Relaxed surfaces of KLuMnWO6 (P21)

Miller indices refer to the conventional cell with roughly a = 5.4 Å, b = 5.6 Å, c = 8.1 Å, beta = 90.9°. A slab's termination, or an adsorbate's site, needn't be the most stable one. Unless it was free, the lattice is the bulk crystal's, which may come from another functional.

A (001) slab (8 K, 8 Lu, 8 Mn, 48 O and 8 W atoms), relaxed in r2SCAN+U with the first 32 atoms held:
80
Lattice="5.5978 0 0 0 10.7968 0 0 0 32.0986" pbc="T T F"
O 4.661 3.075 13.337
O 4.661 8.473 13.337
O 1.663 2.537 13.364
O 1.663 7.935 13.364
W 0.126 1.475 13.948
Mn 2.994 4.263 13.939
W 0.126 6.873 13.948
Mn 2.994 9.662 13.939
O 4.022 0.663 14.034
O 1.082 5.289 14.009
O 4.022 6.061 14.034
O 1.082 10.688 14.009
O 0.177 1.805 15.747
O 0.177 7.203 15.747
K 2.797 1.591 16.009
K 2.797 6.99 16.009
K 5.596 4.334 16.089
K 5.596 9.732 16.089
O 2.976 4.121 16.351
O 2.976 9.519 16.351
O 3.881 0.636 18.09
O 1.223 5.263 18.065
O 3.881 6.035 18.09
O 1.223 10.661 18.065
Mn 0.195 1.662 18.159
W 2.925 4.451 18.151
Mn 0.195 7.06 18.159
W 2.925 9.849 18.151
O 4.462 3.388 18.735
O 4.462 8.787 18.735
O 1.862 2.851 18.762
O 1.862 8.249 18.762
K 2.612 1.382 7.741
K 2.613 6.78 7.74
O 3.141 3.856 8.143
O 3.141 9.255 8.143
O 1.297 5.189 9.657
O 1.297 10.588 9.657
O 3.911 0.545 9.784
O 3.911 5.943 9.784
W 2.978 4.325 9.854
W 2.978 9.723 9.854
Mn 0.205 1.5 10.064
Mn 0.205 6.898 10.064
O 1.844 2.741 10.515
O 1.844 8.14 10.515
O 4.465 3.256 10.577
O 4.465 8.654 10.577
Lu 3.302 1.619 11.913
Lu 0.538 4.171 11.926
O 2.653 4.908 11.875
Lu 3.302 7.018 11.913
Lu 0.538 9.57 11.926
O 2.653 10.306 11.875
O 5.47 0.895 11.966
O 5.47 6.294 11.966
O 2.671 5.03 20.133
O 2.671 10.429 20.133
O 5.452 1.018 20.223
Lu 3.337 1.754 20.172
Lu 0.503 4.306 20.185
O 5.452 6.416 20.223
Lu 3.337 7.153 20.173
Lu 0.503 9.705 20.185
O 1.666 2.669 21.522
O 1.666 8.068 21.522
O 4.643 3.184 21.584
O 4.643 8.582 21.584
Mn 3.004 4.425 22.034
Mn 3.004 9.824 22.034
W 0.179 1.6 22.245
W 0.179 6.999 22.245
O 1.112 5.381 22.315
O 1.112 10.779 22.315
O 4.096 0.736 22.441
O 4.095 6.135 22.441
O 0.342 2.069 23.956
O 0.342 7.467 23.956
K 5.412 4.544 24.358
K 5.411 9.942 24.358

A (001) slab (8 K, 8 Lu, 8 Mn, 48 O and 8 W atoms), relaxed in r2SCAN+U with the first 32 atoms held:
80
Lattice="5.5978 0 0 0 10.7968 0 0 0 31.9394" pbc="T T F"
O 1.663 2.405 13.284
O 4.661 2.943 13.257
O 1.663 7.804 13.284
O 4.661 8.341 13.257
W 0.126 1.343 13.868
Mn 2.994 4.132 13.86
O 1.082 5.157 13.929
W 0.126 6.741 13.868
Mn 2.994 9.53 13.86
O 1.082 10.556 13.929
O 4.022 0.531 13.954
O 4.022 5.929 13.954
O 0.177 1.673 15.668
O 0.177 7.071 15.668
K 2.797 1.46 15.93
K 2.797 6.858 15.93
K 5.596 4.202 16.009
K 5.596 9.601 16.009
O 2.976 3.989 16.272
O 2.976 9.387 16.272
O 3.881 0.505 18.01
O 1.223 5.131 17.985
O 3.881 5.903 18.01
O 1.223 10.53 17.985
Mn 0.195 1.53 18.08
W 2.925 4.319 18.071
Mn 0.195 6.929 18.08
W 2.925 9.717 18.071
O 1.862 2.719 18.682
O 4.462 3.257 18.655
O 1.862 8.117 18.682
O 4.462 8.655 18.655
K 0.11 3.8 7.754
K 0.11 9.198 7.754
O 3.029 3.645 8.071
O 3.029 9.044 8.071
O 3.945 0.354 9.641
O 1.232 4.993 9.636
O 3.945 5.752 9.641
O 1.232 10.391 9.636
W 2.965 4.204 9.759
W 2.965 9.602 9.759
Mn 0.249 1.349 10.004
Mn 0.249 6.747 10.004
O 4.476 3.114 10.439
O 4.476 8.512 10.439
O 1.829 2.606 10.494
O 1.829 8.005 10.494
Lu 3.304 1.496 11.827
Lu 0.547 4.032 11.85
O 2.668 4.787 11.785
Lu 3.304 6.895 11.827
Lu 0.547 9.431 11.85
O 2.668 10.185 11.785
O 5.463 0.763 11.889
O 5.463 6.162 11.889
Lu 3.346 1.63 20.09
Lu 0.505 4.166 20.112
O 2.664 4.899 20.05
Lu 3.346 7.028 20.09
Lu 0.505 9.564 20.112
O 2.664 10.297 20.05
O 5.467 0.875 20.154
O 5.467 6.273 20.154
O 4.628 3.056 21.445
O 4.628 8.454 21.446
O 1.677 2.548 21.501
O 1.677 7.946 21.501
Mn 3.048 4.313 21.936
Mn 3.048 9.711 21.936
W 0.166 1.458 22.181
W 0.166 6.857 22.181
O 4.031 0.669 22.303
O 1.146 5.309 22.298
O 4.031 6.067 22.303
O 1.146 10.707 22.298
O 0.23 2.017 23.868
O 0.23 7.415 23.868
K 2.909 1.862 24.185
K 2.909 7.26 24.185
